Relaxed surfaces of CsCu5O3 (P-3m1)

Miller indices refer to the conventional cell with roughly a = 5.9 Å, c = 10.1 Å. A slab's termination, or an adsorbate's site, needn't be the most stable one. Unless it was free, the lattice is the bulk crystal's, which may come from another functional.

A (0001) slab (4 Cs, 20 Cu and 12 O atoms), relaxed in r2SCAN+rVV10:
36
Lattice="5.9463 0 0 -2.9732 5.1497 0 0 0 33.5243" pbc="T T F"
Cs 2.973 1.717 8.258
O 0 3.433 8.895
Cu 0 1.825 9.778
Cu -1.392 4.237 9.778
Cu 1.392 4.237 9.778
O 0 0 10.069
O 2.973 1.717 11.191
Cu 0 0 11.915
Cu 2.973 0 11.919
Cu -1.486 2.575 11.919
Cu 1.486 2.575 11.919
O 0 3.433 12.643
O 0 0 13.761
Cu 1.574 0.909 14.07
Cu 4.372 0.909 14.07
Cu 2.973 3.332 14.07
O 2.973 1.717 14.942
Cs 0 3.433 15.65
Cs 2.973 1.717 17.875
O 0 3.433 18.582
Cu 0 1.818 19.455
Cu -1.399 4.241 19.455
Cu 1.399 4.241 19.455
O 0 0 19.763
O 2.973 1.717 20.881
Cu 0 0 21.609
Cu 2.973 0 21.605
Cu -1.487 2.575 21.605
Cu 1.487 2.575 21.605
O 0 3.433 22.334
O 0 0 23.455
Cu 1.581 0.913 23.746
Cu 4.365 0.913 23.746
Cu 2.973 3.324 23.746
O 2.973 1.717 24.63
Cs 0 3.433 25.266
